Relaxed structures: P63/mmc Nb2GaC(0001) on Pnma ZrGe(110)

10 cells of Nb2GaC(0001) on 2 of ZrGe(110), with [1-100] along [001]; the film is strained by +3.5% and −0.3% in the plane and −1.5% along its normal. The learned potential PET-MAD placed the film on the substrate, for up to three pairs of terminations. DFT then relaxed up to 6 Å on each side of the interface, with the rest of the substrate held and the rest of the film rigid, and the same atoms of each slab alone.

The interface (20 C, 20 Ga, 28 Ge, 40 Nb and 28 Zr atoms), relaxed in r2SCAN+rVV10:
136
Lattice="5.3993 0 0 0 16.1698 0 0 0 38.4" pbc="T T F"
Zr 0.528 3.167 7.219
Zr 0.528 11.252 7.219
Ge 3.235 2.324 7.27
Ge 3.235 10.409 7.27
Ge 0.763 5.801 7.537
Ge 0.763 13.886 7.537
Zr 3.346 4.989 8.244
Zr 3.346 13.074 8.244
Zr 1.976 0.031 8.661
Zr 1.976 8.116 8.661
Ge 4.604 7.355 8.817
Ge 4.604 15.44 8.817
Ge 1.893 2.669 9.453
Ge 1.893 10.754 9.453
Zr 4.684 1.843 9.823
Zr 4.684 9.928 9.823
Zr 0.683 5.005 10.337
Zr 0.683 13.09 10.337
Ge 3.525 4.18 10.812
Ge 3.525 12.265 10.812
Ge 0.777 7.62 11.084
Ge 0.777 15.705 11.084
Zr 3.388 6.821 11.516
Zr 3.388 14.906 11.516
Zr 1.993 1.842 12.052
Zr 1.993 9.927 12.052
Ge 4.578 1.045 12.465
Ge 4.578 9.13 12.465
Ge 1.878 4.489 12.795
Ge 1.878 12.573 12.795
Zr 4.713 3.703 13.192
Zr 4.71 11.792 13.177
Zr 0.7 6.803 13.785
Zr 0.707 14.889 13.758
Ge 3.489 6.008 14.209
Ge 3.499 14.086 14.223
Ge 0.85 1.324 14.538
Ge 0.839 9.412 14.526
Zr 3.426 0.527 15.029
Zr 3.395 8.629 14.974
Zr 2.022 3.702 15.371
Zr 1.994 11.798 15.402
Ge 4.693 2.944 15.74
Ge 4.664 11.007 15.699
Ge 1.935 14.396 16.354
Ge 1.818 6.199 16.476
Zr 4.572 5.574 16.813
Zr 4.68 13.579 16.76
Zr 0.766 0.616 17.242
Zr 0.561 8.617 17.186
Ge 3.251 7.883 17.755
Zr 3.327 2.521 17.875
Zr 3.356 10.572 17.864
Ge 3.616 15.93 17.928
Ge 0.686 3.507 17.985
Ge 0.787 11.29 18.012
Nb 1.94 6.171 19.86
Nb 4.624 4.491 20.036
Nb 4.638 7.758 19.997
Nb 1.916 9.374 20.034
Nb 4.671 14.365 20.011
Nb 4.683 1.345 20.09
Nb 1.98 12.633 20.055
Nb 1.986 15.945 20.088
Nb 1.929 2.927 20.217
Nb 4.697 11.032 20.188
C 2.828 4.589 21.234
C 0.155 6.146 21.155
C 2.821 7.751 21.193
C 0.169 12.715 21.228
C 2.885 14.292 21.211
C 2.871 1.307 21.333
C 0.102 2.957 21.334
C 0.129 9.354 21.256
C 2.826 11.036 21.28
C 0.162 15.881 21.276
Nb 3.733 6.173 22.406
Nb 1.038 7.757 22.406
Nb 3.715 9.386 22.449
Nb 1.024 1.308 22.512
Nb 3.729 2.953 22.51
Nb 1.032 4.611 22.458
Nb 1.032 11.026 22.466
Nb 3.761 12.684 22.456
Nb 1.081 14.26 22.451
Nb 3.761 15.86 22.487
Ga 4.604 1.327 24.6
Ga 1.904 2.944 24.6
Ga 4.604 4.561 24.6
Ga 1.904 6.178 24.6
Ga 4.604 7.795 24.6
Ga 1.904 9.412 24.6
Ga 4.604 11.029 24.6
Ga 1.904 12.646 24.6
Ga 4.604 14.263 24.6
Ga 1.904 15.88 24.6
Nb 1.036 1.327 26.735
Nb 3.735 2.944 26.735
Nb 1.036 4.561 26.735
Nb 3.735 6.178 26.735
Nb 1.036 7.795 26.735
Nb 3.735 9.412 26.735
Nb 1.036 11.029 26.735
Nb 3.735 12.646 26.735
Nb 1.036 14.263 26.735
Nb 3.735 15.88 26.735
C 2.844 1.327 27.935
C 0.144 2.944 27.935
C 2.844 4.561 27.935
C 0.144 6.178 27.935
C 2.844 7.795 27.935
C 0.144 9.412 27.935
C 2.844 11.029 27.935
C 0.144 12.646 27.935
C 2.844 14.263 27.935
C 0.144 15.88 27.935
Nb 4.647 1.327 29.139
Nb 1.947 2.944 29.139
Nb 4.647 4.561 29.139
Nb 1.947 6.178 29.139
Nb 4.647 7.795 29.139
Nb 1.947 9.412 29.139
Nb 4.647 11.029 29.139
Nb 1.947 12.646 29.139
Nb 4.647 14.263 29.139
Nb 1.947 15.88 29.139
Ga 1.057 1.327 31.221
Ga 3.757 2.944 31.221
Ga 1.057 4.561 31.221
Ga 3.757 6.178 31.221
Ga 1.057 7.795 31.221
Ga 3.757 9.412 31.221
Ga 1.057 11.029 31.221
Ga 3.757 12.646 31.221
Ga 1.057 14.263 31.221
Ga 3.757 15.88 31.221

The strained slab of P63/mmc Nb2GaC(0001) alone (20 C, 20 Ga and 40 Nb atoms), relaxed in r2SCAN+rVV10:
80
Lattice="5.3993 0 0 0 16.1698 0 0 0 25.6" pbc="T T F"
Nb 4.664 1.295 7.229
Nb 1.964 2.912 7.229
Nb 4.664 4.529 7.229
Nb 1.964 6.146 7.229
Nb 4.664 7.763 7.229
Nb 1.964 9.38 7.229
Nb 4.664 10.997 7.229
Nb 1.964 12.614 7.229
Nb 4.664 14.231 7.229
Nb 1.964 15.848 7.229
C 2.855 1.295 8.349
C 0.155 2.912 8.349
C 2.855 4.529 8.349
C 0.155 6.146 8.349
C 2.855 7.763 8.349
C 0.155 9.38 8.349
C 2.855 10.997 8.349
C 0.155 12.614 8.349
C 2.855 14.231 8.349
C 0.155 15.848 8.349
Nb 1.048 1.295 9.576
Nb 3.748 2.912 9.576
Nb 1.048 4.529 9.576
Nb 3.748 6.146 9.576
Nb 1.048 7.763 9.576
Nb 3.748 9.38 9.576
Nb 1.048 10.997 9.576
Nb 3.748 12.614 9.576
Nb 1.048 14.231 9.576
Nb 3.748 15.848 9.576
Ga 4.62 1.295 11.725
Ga 1.921 2.911 11.725
Ga 4.62 4.529 11.725
Ga 1.921 6.146 11.725
Ga 4.62 7.762 11.725
Ga 1.921 9.379 11.725
Ga 4.62 10.996 11.725
Ga 1.921 12.613 11.725
Ga 4.62 14.23 11.725
Ga 1.921 15.847 11.725
Nb 1.052 1.295 13.86
Nb 3.752 2.912 13.86
Nb 1.052 4.529 13.86
Nb 3.752 6.146 13.86
Nb 1.052 7.763 13.86
Nb 3.752 9.38 13.86
Nb 1.052 10.997 13.86
Nb 3.752 12.614 13.86
Nb 1.052 14.231 13.86
Nb 3.752 15.848 13.86
C 2.86 1.295 15.06
C 0.161 2.912 15.06
C 2.86 4.529 15.06
C 0.161 6.146 15.06
C 2.86 7.763 15.06
C 0.161 9.38 15.06
C 2.86 10.996 15.06
C 0.161 12.614 15.06
C 2.86 14.23 15.06
C 0.161 15.848 15.06
Nb 4.663 1.294 16.264
Nb 1.964 2.911 16.264
Nb 4.663 4.528 16.264
Nb 1.964 6.145 16.264
Nb 4.663 7.762 16.264
Nb 1.964 9.379 16.264
Nb 4.663 10.996 16.264
Nb 1.964 12.613 16.264
Nb 4.663 14.23 16.264
Nb 1.964 15.847 16.264
Ga 1.074 1.295 18.346
Ga 3.774 2.912 18.346
Ga 1.074 4.529 18.346
Ga 3.774 6.146 18.346
Ga 1.074 7.763 18.346
Ga 3.774 9.38 18.346
Ga 1.074 10.997 18.346
Ga 3.774 12.614 18.346
Ga 1.074 14.231 18.346
Ga 3.774 15.848 18.346

The interface (20 C, 20 Ga, 28 Ge, 40 Nb and 28 Zr atoms), relaxed in r2SCAN+rVV10:
136
Lattice="5.3993 0 0 0 16.1698 0 0 0 38.4" pbc="T T F"
Ge 0.64 5.754 6.941
Ge 0.64 13.839 6.941
Zr 3.322 5.12 7.597
Zr 3.322 13.205 7.597
Ge 4.634 7.476 8.064
Zr 1.991 8.077 8.13
Ge 4.634 15.561 8.064
Zr 1.991 16.162 8.13
Ge 1.979 2.696 8.512
Ge 1.979 10.781 8.512
Zr 4.74 1.869 9.231
Zr 4.74 9.954 9.231
Zr 0.687 4.982 9.653
Zr 0.687 13.067 9.653
Ge 3.518 4.162 10.104
Ge 3.518 12.247 10.104
Ge 0.749 7.614 10.45
Ge 0.749 15.699 10.45
Zr 3.386 6.816 10.841
Zr 3.386 14.901 10.841
Zr 1.98 1.883 11.325
Zr 1.98 9.968 11.325
Ge 4.551 1.051 11.815
Ge 4.551 9.136 11.815
Ge 1.874 4.515 12.117
Ge 1.874 12.6 12.117
Zr 4.693 3.694 12.559
Zr 4.693 11.778 12.559
Zr 0.707 6.824 13.061
Zr 0.707 14.909 13.061
Ge 3.489 6.05 13.418
Ge 3.507 14.134 13.446
Ge 0.926 1.4 13.861
Ge 0.827 9.427 13.941
Zr 3.427 8.655 14.326
Zr 3.515 0.581 14.417
Zr 2.067 3.756 14.789
Zr 2.025 11.792 14.777
Ge 4.74 2.944 15.198
Ge 4.631 10.983 15.232
Ge 1.905 6.421 15.492
Ge 1.991 14.492 15.453
Zr 4.695 5.64 15.751
Zr 4.772 13.664 15.795
Zr 0.907 0.568 16.5
Zr 0.695 8.546 16.886
Ge 3.381 7.891 17.164
Ge 0.81 11.23 17.379
Ge 3.76 15.996 17.442
Zr 3.444 10.62 17.667
Zr 4.212 2.799 17.764
Zr 1.861 5.321 17.938
Zr 1.922 13.68 17.975
Ge 1.497 2.551 18.338
Ge 4.626 5.753 18.394
Ge 4.584 13.225 18.412
Nb 3.117 8.875 20.213
Nb 0.466 10.547 20.159
Nb 0.4 0.885 20.3
Nb 3.155 15.342 20.309
Nb 0.427 4.049 20.413
Nb 0.46 7.218 20.351
Nb 3.163 12.159 20.394
Nb 3.105 2.474 20.463
Nb 3.145 5.647 20.523
Nb 0.481 13.774 20.554
C 4.942 8.916 21.411
C 2.222 0.802 21.507
C 2.246 7.31 21.547
C 2.254 10.477 21.459
C 4.95 2.418 21.608
C 4.985 5.679 21.645
C 4.978 12.087 21.561
C 2.308 13.778 21.64
C 4.94 15.417 21.556
C 2.224 4.047 21.654
Nb 1.351 8.925 22.704
Nb 4.077 10.489 22.692
Nb 4.044 0.797 22.765
Nb 1.347 2.411 22.806
Nb 4.066 4.037 22.835
Nb 1.35 5.691 22.822
Nb 4.06 7.348 22.761
Nb 1.377 12.087 22.777
Nb 4.071 13.76 22.81
Nb 1.369 15.408 22.783
Ga 0.493 0.817 24.916
Ga 3.192 2.434 24.916
Ga 0.493 4.051 24.916
Ga 3.192 5.668 24.916
Ga 0.493 7.285 24.916
Ga 3.192 8.902 24.916
Ga 0.493 10.519 24.916
Ga 3.192 12.136 24.916
Ga 0.493 13.753 24.916
Ga 3.192 15.37 24.916
Nb 4.061 0.817 27.051
Nb 1.361 2.434 27.051
Nb 4.061 4.051 27.051
Nb 1.361 5.668 27.051
Nb 4.061 7.285 27.051
Nb 1.361 8.902 27.051
Nb 4.061 10.519 27.051
Nb 1.361 12.136 27.051
Nb 4.061 13.753 27.051
Nb 1.361 15.37 27.051
C 2.253 0.817 28.251
C 4.953 2.434 28.251
C 2.253 4.051 28.251
C 4.953 5.668 28.251
C 2.253 7.285 28.251
C 4.953 8.902 28.251
C 2.253 10.519 28.251
C 4.953 12.136 28.251
C 2.253 13.753 28.251
C 4.953 15.37 28.251
Nb 0.45 0.817 29.456
Nb 3.149 2.434 29.456
Nb 0.45 4.051 29.456
Nb 3.149 5.668 29.456
Nb 0.45 7.285 29.456
Nb 3.149 8.902 29.456
Nb 0.45 10.519 29.456
Nb 3.149 12.136 29.456
Nb 0.45 13.753 29.456
Nb 3.149 15.37 29.456
Ga 4.039 0.817 31.537
Ga 1.339 2.434 31.537
Ga 4.039 4.051 31.537
Ga 1.339 5.668 31.537
Ga 4.039 7.285 31.537
Ga 1.339 8.902 31.537
Ga 4.039 10.519 31.537
Ga 1.339 12.136 31.537
Ga 4.039 13.753 31.537
Ga 1.339 15.37 31.537

The interface (20 C, 20 Ga, 28 Ge, 40 Nb and 28 Zr atoms), relaxed in r2SCAN+rVV10:
136
Lattice="5.3993 0 0 0 16.1698 0 0 0 38.4" pbc="T T F"
Ge 3.235 2.324 7.408
Zr 0.528 3.167 7.357
Ge 3.235 10.409 7.408
Zr 0.528 11.252 7.357
Ge 0.763 5.801 7.675
Ge 0.763 13.886 7.675
Zr 3.346 4.989 8.381
Zr 3.346 13.074 8.381
Zr 1.976 0.031 8.798
Zr 1.976 8.116 8.798
Ge 4.604 7.355 8.955
Ge 4.604 15.44 8.955
Ge 1.893 2.669 9.591
Ge 1.893 10.754 9.591
Zr 4.684 1.843 9.961
Zr 4.684 9.928 9.961
Zr 0.683 5.005 10.474
Zr 0.683 13.09 10.474
Ge 3.525 4.18 10.95
Ge 3.525 12.265 10.95
Ge 0.777 7.62 11.222
Ge 0.777 15.705 11.222
Zr 3.388 6.821 11.653
Zr 3.388 14.906 11.653
Zr 1.993 1.842 12.19
Zr 1.993 9.927 12.19
Ge 4.578 1.045 12.603
Ge 4.578 9.13 12.603
Ge 1.878 4.489 12.933
Ge 1.878 12.573 12.933
Zr 4.69 3.685 13.398
Zr 4.719 11.775 13.354
Zr 0.695 6.812 13.881
Zr 0.727 14.905 13.882
Ge 3.471 6.022 14.309
Ge 3.537 14.096 14.348
Ge 0.786 1.363 14.657
Ge 0.872 9.421 14.679
Zr 3.371 0.547 15.079
Zr 3.453 8.635 15.134
Zr 1.967 3.703 15.543
Zr 2.087 11.794 15.514
Ge 4.703 11.004 15.93
Ge 4.527 2.863 16.036
Ge 1.9 6.276 16.442
Ge 1.898 14.382 16.466
Zr 4.676 5.517 16.741
Zr 4.693 13.624 16.917
Zr 0.651 0.611 17.288
Zr 0.854 8.704 17.384
Ge 3.433 15.928 17.762
Ge 3.56 7.771 17.859
Ge 0.687 3.466 18.006
Ge 1.009 11.505 17.967
Zr 3.636 10.52 18.262
Zr 3.247 2.388 18.46
Ga 4.815 5.459 19.714
Ga 5.077 15.103 19.788
Ga 0.014 1.919 19.934
Ga 2.034 7.155 19.915
Ga 5.088 12.35 19.947
Ga 2.571 12.693 19.893
Ga 2.085 0.264 19.973
Ga 2.138 4.276 20.037
Ga 4.827 8.573 20.026
Ga 1.673 10.089 20.075
Nb 4.001 0.624 22.016
Nb 4.014 3.824 22.021
Nb 3.943 10.364 21.968
Nb 1.378 2.237 22.109
Nb 1.239 5.495 22.123
Nb 3.929 7.073 22.119
Nb 3.995 13.607 22.102
Nb 1.289 15.154 22.141
Nb 1.225 8.659 22.182
Nb 1.263 11.933 22.171
C 0.419 0.611 23.268
C 3.155 2.237 23.285
C 0.406 3.833 23.269
C 3.077 5.423 23.277
C 0.332 7.074 23.337
C 3.078 8.723 23.273
C 0.329 10.311 23.295
C 3.097 11.95 23.29
C 0.377 13.557 23.321
C 3.107 15.197 23.291
Nb 2.231 0.623 24.487
Nb 4.924 2.222 24.476
Nb 2.213 3.845 24.486
Nb 4.877 5.442 24.503
Nb 2.171 7.075 24.515
Nb 4.854 8.716 24.503
Nb 2.189 10.319 24.49
Nb 4.874 11.936 24.502
Nb 2.195 13.559 24.51
Nb 4.897 15.183 24.505
Ga 4.026 0.615 26.622
Ga 1.327 2.232 26.622
Ga 4.026 3.849 26.622
Ga 1.327 5.466 26.622
Ga 4.026 7.083 26.622
Ga 1.327 8.7 26.622
Ga 4.026 10.317 26.622
Ga 1.327 11.934 26.622
Ga 4.026 13.551 26.622
Ga 1.327 15.168 26.622
Nb 2.202 0.619 28.764
Nb 4.902 2.236 28.764
Nb 2.202 3.853 28.764
Nb 4.902 5.47 28.764
Nb 2.202 7.087 28.764
Nb 4.902 8.704 28.764
Nb 2.202 10.321 28.764
Nb 4.902 11.938 28.764
Nb 2.202 13.555 28.764
Nb 4.902 15.172 28.764
C 0.392 0.618 29.938
C 3.092 2.235 29.938
C 0.392 3.852 29.938
C 3.092 5.469 29.938
C 0.392 7.086 29.938
C 3.092 8.703 29.938
C 0.392 10.32 29.938
C 3.092 11.937 29.938
C 0.392 13.554 29.938
C 3.092 15.171 29.938
Nb 3.986 0.617 31.09
Nb 1.286 2.234 31.09
Nb 3.986 3.851 31.09
Nb 1.286 5.468 31.09
Nb 3.986 7.085 31.09
Nb 1.286 8.702 31.09
Nb 3.986 10.319 31.09
Nb 1.286 11.936 31.09
Nb 3.986 13.553 31.09
Nb 1.286 15.17 31.09

The strained slab of P63/mmc Nb2GaC(0001) alone (20 C, 20 Ga and 40 Nb atoms), relaxed in r2SCAN+rVV10:
80
Lattice="5.3993 0 0 0 16.1698 0 0 0 25.6" pbc="T T F"
Ga 2.17 0.588 7.228
Ga 4.87 2.205 7.228
Ga 2.17 3.822 7.228
Ga 4.87 5.439 7.228
Ga 2.17 7.056 7.228
Ga 4.87 8.673 7.228
Ga 2.17 10.29 7.228
Ga 4.87 11.907 7.228
Ga 2.17 13.524 7.228
Ga 4.87 15.141 7.228
Nb 3.989 0.588 9.361
Nb 1.289 2.205 9.361
Nb 3.989 3.822 9.361
Nb 1.289 5.439 9.361
Nb 3.989 7.056 9.361
Nb 1.289 8.673 9.361
Nb 3.989 10.29 9.361
Nb 1.289 11.907 9.361
Nb 3.989 13.524 9.361
Nb 1.289 15.141 9.361
C 0.398 0.588 10.568
C 3.097 2.205 10.568
C 0.398 3.822 10.568
C 3.097 5.439 10.568
C 0.398 7.056 10.568
C 3.097 8.673 10.568
C 0.398 10.29 10.568
C 3.097 11.907 10.568
C 0.398 13.524 10.568
C 3.097 15.141 10.568
Nb 2.203 0.588 11.772
Nb 4.903 2.205 11.772
Nb 2.203 3.822 11.772
Nb 4.903 5.439 11.772
Nb 2.203 7.056 11.772
Nb 4.903 8.673 11.772
Nb 2.203 10.29 11.772
Nb 4.903 11.907 11.772
Nb 2.203 13.524 11.772
Nb 4.903 15.141 11.772
Ga 4.036 0.587 13.877
Ga 1.337 2.204 13.877
Ga 4.036 3.821 13.877
Ga 1.337 5.438 13.877
Ga 4.036 7.055 13.877
Ga 1.337 8.672 13.877
Ga 4.036 10.289 13.877
Ga 1.337 11.906 13.877
Ga 4.036 13.523 13.877
Ga 1.337 15.14 13.877
Nb 2.212 0.591 16.02
Nb 4.912 2.208 16.02
Nb 2.212 3.825 16.02
Nb 4.912 5.442 16.02
Nb 2.212 7.059 16.02
Nb 4.912 8.676 16.02
Nb 2.212 10.293 16.02
Nb 4.912 11.91 16.02
Nb 2.212 13.527 16.02
Nb 4.912 15.144 16.02
C 0.402 0.59 17.194
C 3.102 2.207 17.194
C 0.402 3.823 17.194
C 3.102 5.44 17.194
C 0.402 7.057 17.194
C 3.102 8.674 17.194
C 0.402 10.291 17.194
C 3.102 11.908 17.194
C 0.402 13.525 17.194
C 3.102 15.142 17.194
Nb 3.996 0.589 18.346
Nb 1.296 2.206 18.346
Nb 3.996 3.823 18.346
Nb 1.296 5.44 18.346
Nb 3.996 7.057 18.346
Nb 1.296 8.674 18.346
Nb 3.996 10.291 18.346
Nb 1.296 11.908 18.346
Nb 3.996 13.525 18.346
Nb 1.296 15.142 18.346
